Relaxed structures from a DFT study of randomly placed Ru vacancies in RuSi (Pm-3m); 6.1 per 100 lattice sites, or 12% of the Ru sites

They can include metastable forms, forms that only their symmetry keeps from distorting, and reference structures, such as a clean host or a free molecule. Many lattices were held, and may come from another functional. Learned potentials proposed many of the starting structures, and made any amorphous part.

A periodic cell (93 Ru and 106 Si atoms), relaxed in PBEsol with the lattice free:
199
Lattice="-0.019 -11.5727 5.7862 2.8817 -5.7709 -11.551 14.4754 2.9152 2.8896" pbc="T T T"
Si 4.23 -7.283 -10.18
Ru 2.875 -8.661 -8.689
Ru 5.754 -8.668 -8.685
Ru 2.885 -5.77 -8.66
Ru 11.546 -5.753 -8.683
Ru 8.64 -5.741 -8.667
Ru 5.759 -5.758 -8.633
Si 15.921 -4.295 -7.353
Si 4.331 -10.138 -7.257
Si 7.193 -10.121 -7.261
Si 13.088 -4.219 -7.306
Si 4.306 -13.133 -7.214
Si 10.112 -10.102 -7.199
Si 4.397 -7.171 -7.169
Si 7.149 -7.171 -7.17
Si 10.078 -7.201 -7.229
Si 12.995 -7.213 -7.198
Si 4.31 -4.343 -7.216
Si 7.207 -4.338 -7.197
Si 10.119 -4.311 -7.22
Ru 2.903 -17.292 -5.75
Ru 2.886 -11.56 -5.781
Ru 5.772 -11.638 -5.822
Ru 8.645 -11.559 -5.793
Ru 11.55 -11.559 -5.754
Ru 2.886 -8.668 -5.758
Ru 5.774 -8.704 -5.785
Ru 11.546 -8.654 -5.771
Ru 14.459 -8.652 -5.775
Ru 8.65 -8.645 -5.768
Ru 2.912 -5.791 -5.756
Ru 14.452 -5.752 -5.791
Ru 8.6 -5.74 -5.764
Ru 11.537 -5.748 -5.781
Ru 2.934 -2.927 -5.751
Ru 11.554 -2.859 -5.782
Ru 14.466 -2.872 -5.794
Ru 2.834 -14.432 -5.729
Ru 8.645 -2.868 -5.749
Si 4.36 -15.809 -4.357
Si 7.14 -15.797 -4.412
Si 4.372 -13.07 -4.385
Si 15.998 -10.171 -4.415
Si 4.394 -7.176 -4.378
Si 7.131 -7.16 -4.405
Si 13.001 -4.319 -4.35
Si 13.016 -1.408 -4.353
Si 15.928 -1.408 -4.354
Si 7.235 -12.973 -4.31
Si 10.031 -12.906 -4.252
Si 7.303 -10.208 -4.252
Si 10.024 -10.188 -4.263
Si 4.318 -10.133 -4.324
Si 13.004 -10.096 -4.348
Si 10.116 -7.21 -4.343
Si 13.014 -7.203 -4.336
Si 15.899 -7.208 -4.333
Si 1.443 -4.324 -4.29
Si 4.325 -4.323 -4.309
Si 15.923 -4.315 -4.345
Si 10.069 -4.245 -4.266
Si 10.135 -1.432 -4.322
Si 13.081 -13.085 -4.249
Si 7.381 -4.184 -4.17
Ru 8.626 -14.425 -2.853
Ru 11.535 -14.428 -2.873
Ru 5.774 -11.57 -2.901
Ru 2.887 -11.549 -2.867
Ru 11.528 -11.54 -2.868
Ru 14.43 -11.541 -2.88
Ru 5.772 -8.667 -2.902
Ru 8.661 -8.677 -2.881
Ru 11.559 -8.65 -2.889
Ru 14.465 -8.653 -2.88
Ru 5.774 -5.754 -2.936
Ru 8.669 -5.772 -2.885
Ru 14.464 -5.751 -2.897
Ru 11.564 -5.747 -2.888
Ru 2.886 -2.873 -2.867
Ru 5.786 -2.895 -2.899
Ru 11.532 -2.85 -2.884
Ru 14.461 -2.86 -2.885
Ru 5.762 -14.456 -2.802
Ru 2.867 -14.439 -2.848
Ru 2.88 -8.649 -2.818
Ru 2.884 -5.771 -2.828
Si 15.804 -13.073 -1.506
Si 13.063 -13.048 -1.499
Si 7.247 -12.929 -1.475
Si 10.034 -12.904 -1.485
Si 7.286 -10.19 -1.506
Si 10.045 -10.165 -1.468
Si 7.28 -4.274 -1.482
Si 10.077 -4.279 -1.479
Si 4.322 -1.389 -1.462
Si 7.234 -1.43 -1.46
Si 4.351 -13.038 -1.38
Si 12.999 -10.1 -1.42
Si 15.909 -10.081 -1.408
Si 4.241 -10.039 -1.354
Si 1.458 -7.218 -1.417
Si 4.351 -7.219 -1.448
Si 7.23 -7.228 -1.443
Si 10.126 -7.236 -1.414
Si 13.006 -7.215 -1.443
Si 15.928 -7.208 -1.434
Si 4.239 -4.397 -1.353
Si 13.028 -4.317 -1.426
Si 15.901 -4.317 -1.427
Si 1.379 -1.494 -1.377
Si 10.138 -1.407 -1.44
Si 13.02 -1.409 -1.404
Si 1.434 -10.135 -1.307
Si 1.413 -4.296 -1.311
Ru 8.676 0.004 -0.069
Ru 2.885 -11.589 0.023
Ru 5.772 -11.541 -0.008
Ru 11.547 -11.546 0.022
Ru 14.447 -11.542 0.013
Ru 5.788 -8.661 -0.016
Ru 8.671 -8.7 0.026
Ru 11.562 -8.669 0.012
Ru 14.466 -8.644 0.033
Ru 5.747 -5.782 -0.015
Ru 8.656 -5.779 0.011
Ru 11.565 -5.767 0.002
Ru 14.469 -5.767 -0.007
Ru 5.785 -2.884 -0.014
Ru 8.678 -2.876 -0.034
Ru 11.572 -2.869 0.002
Ru 14.476 -2.862 0.02
Ru 2.91 -2.828 0.005
Ru 5.798 0.028 -0.024
Ru 11.581 0.032 0.008
Ru 14.47 0.032 0.047
Ru 2.911 0.097 -0.009
Ru 8.635 -11.584 0.116
Si 7.007 -13.152 1.282
Si 1.455 -4.343 1.325
Si 4.338 -13.052 1.421
Si 1.369 -12.916 1.415
Si 1.342 -10.117 1.375
Si 10.133 -7.207 1.441
Si 4.237 -4.42 1.368
Si 7.208 -4.33 1.447
Si 12.989 -4.309 1.43
Si 4.34 -1.407 1.445
Si 7.21 -1.423 1.434
Si 10.138 -1.42 1.43
Si 7.251 1.453 1.433
Si 4.358 -10.059 1.461
Si 10.092 -10.149 1.508
Si 13.089 -10.032 1.53
Si 15.839 -10.018 1.534
Si 7.177 -7.298 1.519
Si 13.09 -7.298 1.539
Si 10.129 -4.332 1.464
Si 13.116 -1.332 1.54
Si 10.225 1.564 1.51
Si 7.182 -10.062 1.581
Si 1.284 -7.368 1.562
Si 4.485 -7.364 1.562
Si 13.023 1.492 1.579
Ru 2.871 -8.67 2.788
Ru 2.87 -5.822 2.794
Ru 14.444 -5.719 2.847
Ru 5.802 -11.588 2.874
Ru 11.546 -11.554 2.909
Ru 2.879 -11.523 2.895
Ru 14.469 -11.547 2.91
Ru 11.596 -8.665 2.913
Ru 8.702 -8.643 2.903
Ru -0.003 -5.804 2.884
Ru 5.761 -5.803 2.876
Ru 8.666 -5.763 2.899
Ru 11.568 -5.782 2.901
Ru 5.759 -2.887 2.885
Ru 8.666 -2.871 2.879
Ru 11.575 -2.882 2.899
Ru 14.483 -2.893 2.897
Ru 11.547 0.007 2.893
Si 7.202 -10.08 4.226
Si 10.073 -10.157 4.322
Si 1.425 -9.99 4.305
Si 4.342 -10.009 4.313
Si 13.109 -10.01 4.291
Si 4.324 -7.373 4.319
Si 7.157 -7.3 4.273
Si 13.163 -7.211 4.345
Si 10.128 -4.335 4.333
Si 13.119 -1.343 4.252
Si 10.13 -7.212 4.374
Si 13.066 -4.404 4.423
Ru 5.812 -8.665 5.803
Ru 8.691 -8.677 5.791
Ru 11.602 -8.673 5.806
Ru 14.485 -8.641 5.827
Ru 11.593 -5.787 5.789
Si 13.017 -7.217 7.228

A periodic cell (93 Ru and 106 Si atoms), relaxed in PBEsol with the lattice free:
199
Lattice="-2.8971 5.786 -11.5889 2.8944 -11.5662 -5.7907 -14.4381 -2.8804 -0.0054" pbc="T T T"
Si -4.337 -7.238 -15.95
Si -13.059 -7.294 -15.893
Si -10.024 -7.295 -15.901
Si -7.326 -7.332 -15.856
Si -1.35 -4.43 -15.863
Si -7.241 -4.337 -15.922
Si -4.352 -4.324 -15.945
Ru -11.521 -8.679 -14.569
Ru -14.441 -5.795 -14.487
Ru -11.561 -5.805 -14.491
Ru -8.682 -5.804 -14.499
Ru -2.895 -5.77 -14.491
Ru -5.792 -5.742 -14.509
Ru -14.437 -2.875 -14.478
Ru -8.667 -2.898 -14.487
Ru -2.94 -2.888 -14.501
Si -7.318 -7.291 -13.11
Si -1.351 -7.144 -13.124
Si -1.368 -4.408 -13.113
Si -10.188 -4.268 -13.104
Si -7.19 -4.283 -13.072
Si -4.406 -4.274 -13.1
Si -12.916 -4.247 -13.122
Si -4.407 -1.497 -13.11
Si -7.277 -1.404 -13.112
Si -15.79 -1.344 -13.097
Si -12.915 -1.336 -13.11
Si -10.198 -1.345 -13.099
Si -7.297 1.398 -13.084
Si -12.966 -10.003 -13.029
Si -10.115 -9.983 -13.032
Si -12.984 -7.359 -13.044
Si -10.118 -7.355 -13.026
Si -4.334 -7.228 -13.029
Si -1.447 -1.449 -13.02
Si -10.148 1.332 -12.975
Si -4.34 1.453 -13.026
Ru -11.557 2.902 -11.657
Ru -5.766 -8.679 -11.566
Ru -2.868 -8.667 -11.598
Ru 0.018 -8.67 -11.583
Ru -14.429 -5.779 -11.614
Ru -11.56 -5.819 -11.62
Ru -8.685 -5.785 -11.629
Ru -5.796 -5.785 -11.62
Ru -2.903 -5.775 -11.597
Ru -0.022 -5.787 -11.559
Ru -14.421 -2.86 -11.609
Ru -11.558 -2.855 -11.619
Ru -8.686 -2.869 -11.625
Ru -5.791 -2.884 -11.611
Ru -2.894 -2.898 -11.611
Ru -14.431 0.029 -11.569
Ru -8.682 0.006 -11.566
Ru -5.79 -0.005 -11.605
Ru -2.888 0.008 -11.6
Ru -14.433 2.904 -11.647
Ru -8.695 2.893 -11.576
Ru -5.795 2.899 -11.599
Ru -2.889 2.901 -11.589
Ru -8.632 -8.688 -11.532
Si -12.926 -10.044 -10.208
Si -10.188 -10.029 -10.222
Si -12.919 -7.305 -10.218
Si -10.175 -7.285 -10.228
Si -4.341 -7.219 -10.152
Si -4.333 -4.357 -10.158
Si -13.005 -4.335 -10.168
Si -10.105 -4.331 -10.173
Si -7.258 -4.346 -10.176
Si -10.191 -1.356 -10.216
Si -4.314 -1.434 -10.162
Si -1.429 -1.449 -10.17
Si -12.939 -1.346 -10.216
Si -12.868 1.447 -10.159
Si -4.338 1.456 -10.153
Si -7.188 -10.147 -10.097
Si -4.315 -10.114 -10.143
Si -7.204 -7.216 -10.137
Si -1.45 -7.229 -10.131
Si -1.453 -4.321 -10.138
Si -15.875 -1.443 -10.144
Si -7.247 -1.442 -10.137
Si -10.237 1.445 -10.148
Si -7.222 1.449 -10.142
Si -15.959 1.527 -10.089
Si -4.27 4.413 -10.09
Ru -11.53 -11.558 -8.687
Ru -5.752 -8.765 -8.652
Ru -11.516 -8.68 -8.685
Ru -8.622 -8.724 -8.651
Ru -2.899 -8.698 -8.704
Ru -0.01 -8.683 -8.68
Ru -11.551 -5.792 -8.708
Ru -8.668 -5.797 -8.72
Ru -5.775 -5.805 -8.703
Ru -2.898 -5.792 -8.668
Ru 0.005 -5.796 -8.671
Ru -14.435 -2.88 -8.707
Ru -11.554 -2.888 -8.705
Ru -8.672 -2.887 -8.711
Ru -5.782 -2.9 -8.702
Ru -2.898 -2.899 -8.69
Ru 0.002 -2.903 -8.698
Ru -14.433 0.026 -8.681
Ru -8.673 0.006 -8.656
Ru -5.78 -0.003 -8.694
Ru -2.896 -0.004 -8.684
Ru -8.693 2.902 -8.685
Ru -5.782 2.901 -8.698
Ru -2.885 2.914 -8.691
Ru -11.561 0.007 -8.641
Si -10.051 -12.96 -7.276
Si -10.041 -10.181 -7.271
Si -1.532 -10.142 -7.256
Si -12.99 -4.331 -7.253
Si -10.106 -4.341 -7.264
Si -10.194 1.531 -7.318
Si -7.205 -10.115 -7.206
Si 1.448 -10.114 -7.239
Si -4.253 -7.294 -7.165
Si -1.494 -7.289 -7.166
Si -12.995 -7.233 -7.243
Si -10.086 -7.222 -7.236
Si -7.215 -7.233 -7.245
Si 1.45 -7.233 -7.223
Si -1.454 -4.357 -7.232
Si -7.184 -4.283 -7.201
Si -4.414 -4.273 -7.165
Si -7.175 -1.505 -7.203
Si -4.418 -1.525 -7.163
Si -13.009 -1.436 -7.243
Si -10.099 -1.439 -7.23
Si -1.442 -1.447 -7.249
Si -7.231 1.448 -7.248
Si -1.436 1.45 -7.238
Si -4.322 1.456 -7.241
Si -4.175 -9.954 -7.068
Ru -11.527 -11.555 -5.79
Ru -8.631 -11.564 -5.817
Ru -2.906 -11.554 -5.795
Ru -0.016 -11.557 -5.795
Ru -5.765 -11.538 -5.844
Ru -11.52 -8.663 -5.783
Ru -5.716 -8.661 -5.75
Ru -0.039 -8.689 -5.782
Ru -11.552 -5.777 -5.786
Ru -8.662 -5.778 -5.814
Ru -5.778 -5.799 -5.811
Ru -2.896 -5.827 -5.767
Ru 0.009 -5.789 -5.776
Ru -14.434 -2.879 -5.795
Ru -11.544 -2.878 -5.795
Ru -8.644 -2.896 -5.796
Ru -2.93 -2.901 -5.781
Ru -0.009 -2.898 -5.788
Ru -14.414 0.047 -5.795
Ru -5.79 0.005 -5.777
Ru -2.911 -0.009 -5.787
Ru -8.636 -8.653 -5.731
Ru -11.527 0.01 -5.723
Ru -8.652 0.006 -5.722
Si -7.083 -1.588 -4.498
Si -7.084 -4.278 -4.415
Si -4.467 -4.294 -4.359
Si -1.456 1.452 -4.354
Si -7.301 -10.066 -4.264
Si -10.02 -10.047 -4.269
Si -12.914 -7.162 -4.285
Si -1.454 -7.232 -4.345
Si 1.459 -7.239 -4.35
Si -12.928 -4.392 -4.282
Si -10.175 -4.358 -4.325
Si -1.441 -4.34 -4.337
Si -4.436 -1.464 -4.341
Si -12.948 -1.386 -4.298
Si -10.102 -1.402 -4.348
Si -1.453 -1.441 -4.337
Si -4.375 1.386 -4.289
Si -10.075 -7.202 -4.209
Si -7.257 -7.202 -4.211
Si -4.52 -7.038 -4.183
Ru -8.624 -5.592 -2.993
Ru -2.905 -5.793 -2.91
Ru 0.001 -5.786 -2.89
Ru -14.422 -2.882 -2.914
Ru -11.52 -2.867 -2.915
Ru -2.916 -2.898 -2.9
Ru 0.009 -2.894 -2.894
Ru -8.646 -2.673 -2.933
Ru -2.92 -0.009 -2.894
Ru -5.812 -2.872 -2.833
Si -12.905 -4.386 -1.514
Si -10.115 -1.413 -1.459
Si -4.387 -1.383 -1.482
Si -10.06 -4.443 -1.403
Si -1.456 -1.455 -1.447
Si -7.217 -1.393 -1.437
Ru -14.435 -2.882 -0.03

A periodic cell (93 Ru and 106 Si atoms), relaxed in PBEsol with the lattice free:
199
Lattice="-0.0208 -5.7895 11.543 -8.6885 8.6778 5.7838 -11.565 -8.6781 -2.8619" pbc="T T T"
Si -10.092 -7.313 -1.476
Si -13.138 -7.21 -1.454
Ru -8.607 -2.905 -0.059
Ru -11.62 -8.696 0.027
Ru -14.484 -5.796 0.031
Ru -11.585 -5.807 -0.003
Ru -8.664 -5.78 -0.017
Ru -0.069 -0.005 0.03
Ru -5.747 -2.853 0.166
Si -13.066 -7.293 1.388
Si -10.125 -7.208 1.443
Si -10.106 -4.37 1.426
Si -13 -4.342 1.449
Si -13.008 -1.453 1.449
Si -10.114 -1.457 1.434
Si -15.917 -4.315 1.463
Si -7.193 -4.321 1.505
Si -4.314 -4.322 1.493
Si -1.49 -1.464 1.485
Si -7.213 -1.418 1.485
Si -4.331 -1.416 1.658
Ru -11.589 -8.684 2.908
Ru -8.681 -8.665 2.945
Ru -14.465 -5.8 2.903
Ru -11.566 -5.794 2.898
Ru -8.657 -5.778 2.901
Ru -5.763 -5.78 2.886
Ru -17.374 -2.87 2.904
Ru -14.463 -2.903 2.909
Ru -11.56 -2.894 2.9
Ru -8.643 -2.887 2.872
Ru -14.429 -0.022 2.926
Ru -11.553 0.018 2.9
Ru -8.657 -0.01 2.895
Ru -8.678 2.885 2.881
Ru -5.772 2.861 2.866
Si -4.336 -1.454 4.129
Si -15.915 1.456 4.233
Si -13.03 -10.151 4.331
Si -13.024 -7.25 4.343
Si -15.921 -4.329 4.346
Si -10.119 -4.349 4.336
Si -1.473 -1.46 4.299
Si -18.737 -1.354 4.258
Si -10.132 -1.439 4.348
Si -7.223 -1.445 4.292
Si -15.997 -1.349 4.275
Si -7.2 1.42 4.268
Si -4.358 1.418 4.281
Si -13.102 1.546 4.265
Si -10.137 1.462 4.336
Si -7.252 4.338 4.32
Si -13.086 4.358 4.313
Si -10.129 -10.143 4.389
Si -10.124 -7.257 4.381
Si -7.129 -7.166 4.436
Si -7.141 -4.37 4.354
Si -13.02 -4.347 4.353
Si -13.01 -1.441 4.361
Si -10.138 4.363 4.373
Si -4.483 -4.491 4.48
Ru -2.941 -2.863 5.641
Ru -5.789 -2.852 5.704
Ru -5.787 -0.003 5.686
Ru -2.926 -0.009 5.679
Ru -14.491 2.949 5.713
Ru -11.593 -11.603 5.815
Ru -14.472 -8.696 5.764
Ru -11.581 -8.699 5.808
Ru -14.474 -5.789 5.798
Ru -11.563 -5.789 5.798
Ru -8.644 -5.793 5.787
Ru -17.369 -2.885 5.801
Ru -14.476 -2.875 5.809
Ru -11.574 -2.893 5.798
Ru -8.675 -2.9 5.758
Ru -0.028 -2.903 5.771
Ru -17.371 0.002 5.805
Ru -14.483 0.029 5.797
Ru -11.584 0.01 5.8
Ru -8.677 -0.001 5.776
Ru -11.599 2.897 5.797
Ru -8.697 2.893 5.781
Ru -5.799 2.888 5.756
Ru -8.703 5.798 5.782
Ru -8.666 -8.685 5.884
Ru -11.599 5.78 5.873
Si -7.094 -7.126 7.131
Si -4.447 -4.43 7.146
Si -4.393 -7.286 7.181
Si -15.933 -7.223 7.244
Si -13.012 -7.229 7.234
Si -10.119 -4.352 7.245
Si -7.171 -4.385 7.153
Si -7.255 -1.455 7.225
Si -4.349 -1.458 7.192
Si -10.126 -1.439 7.234
Si -15.918 1.447 7.246
Si -13.036 1.444 7.233
Si -7.251 1.438 7.221
Si -4.348 1.439 7.194
Si -10.152 1.466 7.25
Si -7.27 4.348 7.223
Si -13.133 -10.24 7.301
Si -10.087 -10.074 7.303
Si -10.064 -7.327 7.337
Si -1.35 -4.477 7.349
Si -15.921 -4.321 7.267
Si -13.026 -4.333 7.259
Si -18.82 -1.44 7.264
Si -15.911 -1.439 7.275
Si -13.052 -1.425 7.254
Si -10.199 4.385 7.289
Ru -5.795 -2.91 8.638
Ru -2.924 -2.936 8.603
Ru -5.795 -0.011 8.633
Ru -8.804 -11.651 8.665
Ru -11.674 -11.6 8.675
Ru -14.496 -8.678 8.659
Ru -11.606 -8.692 8.682
Ru -17.374 -5.781 8.686
Ru -14.466 -5.772 8.699
Ru -11.568 -5.785 8.684
Ru -8.683 -5.82 8.672
Ru -5.817 -5.822 8.715
Ru -2.947 -5.824 8.67
Ru -17.378 -2.894 8.712
Ru -14.461 -2.878 8.731
Ru -11.581 -2.884 8.707
Ru -8.689 -2.903 8.659
Ru -14.47 0.009 8.722
Ru -11.593 -0.002 8.726
Ru -8.704 0.004 8.676
Ru -11.6 2.92 8.699
Ru -8.71 2.9 8.678
Ru -5.803 2.893 8.652
Ru -8.714 5.798 8.662
Si -7.197 -10.088 9.943
Si -13.128 -10.223 10.038
Si -10.06 -7.313 10.038
Si -10.11 -10.099 10.065
Si -7.232 -7.258 10.11
Si -4.43 -7.324 10.077
Si -15.927 -7.232 10.137
Si -13.029 -7.219 10.135
Si -7.249 -4.356 10.121
Si -1.486 -4.386 10.093
Si -4.291 -1.533 10.148
Si -7.258 -1.444 10.087
Si -7.257 1.444 10.115
Si -7.255 4.346 10.115
Si -10.198 4.401 10.055
Si -18.892 -4.402 10.231
Si -15.917 -4.314 10.165
Si -12.973 -4.267 10.229
Si -10.183 -4.303 10.168
Si -4.265 -4.291 10.178
Si -15.951 -1.459 10.161
Si -10.258 -1.451 10.249
Si -10.226 1.387 10.207
Si -12.872 -1.445 10.279
Si -13.031 1.418 10.294
Ru -11.565 -8.701 11.548
Ru -5.789 -2.904 11.531
Ru -5.821 -0.002 11.536
Ru -14.478 -8.674 11.559
Ru -2.968 -5.858 11.597
Ru -17.351 -5.785 11.575
Ru -14.469 -5.767 11.598
Ru -11.575 -5.782 11.564
Ru -8.684 -5.794 11.56
Ru -17.387 -2.9 11.62
Ru -8.703 -2.893 11.551
Ru -14.504 -0.063 11.634
Ru -8.727 -0.01 11.561
Ru -11.597 2.917 11.584
Ru -8.711 2.886 11.558
Ru -5.788 -5.798 11.655
Ru -14.509 -2.872 11.665
Si -12.71 -1.439 12.704
Si -10.271 -1.442 12.85
Si -10.214 -4.269 12.934
Si -4.224 -4.225 12.852
Si -4.31 -1.49 12.916
Si -18.876 -4.493 13.005
Si -7.207 -4.402 13.048
Si -13.047 -4.234 13.03
Si -7.252 -1.44 13.004
Si -10.145 1.465 13.039
Si -16.014 -7.137 13.097
Si -15.914 -4.323 13.146
Si -7.345 1.533 13.085
Si -15.867 -1.424 13.231
Ru -11.601 -2.871 14.448
Ru -8.731 0.005 14.432
Ru -5.815 -0.002 14.426
Ru -11.67 -0.037 14.476
Si -10.092 1.514 15.798
Si -7.305 1.56 15.865
